Relaxed crystal structures

UCu4In (F-43m), relaxed in PBE:
{"group": "F-43m", "cell": {"a": 7.329}, "sites": [["U", "4a", 0, 0, 0], ["In", "4c", 0.25, 0.25, 0.25], ["Cu", "16e", 0.6245, 0.6245, 0.6245]]}

UPd4Au (F-43m), relaxed in PBE:
{"group": "F-43m", "cell": {"a": 7.512}, "sites": [["U", "4a", 0, 0, 0], ["Au", "4c", 0.25, 0.25, 0.25], ["Pd", "16e", 0.6248, 0.6248, 0.6248]]}

UScAl4 (F-43m), relaxed in PBE:
{"group": "F-43m", "cell": {"a": 7.723}, "sites": [["U", "4a", 0, 0, 0], ["Sc", "4c", 0.25, 0.25, 0.25], ["Al", "16e", 0.6254, 0.6254, 0.6254]]}

UPt4Hg (F-43m), relaxed in PBE:
{"group": "F-43m", "cell": {"a": 7.622}, "sites": [["U", "4a", 0, 0, 0], ["Hg", "4c", 0.25, 0.25, 0.25], ["Pt", "16e", 0.6246, 0.6246, 0.6246]]}
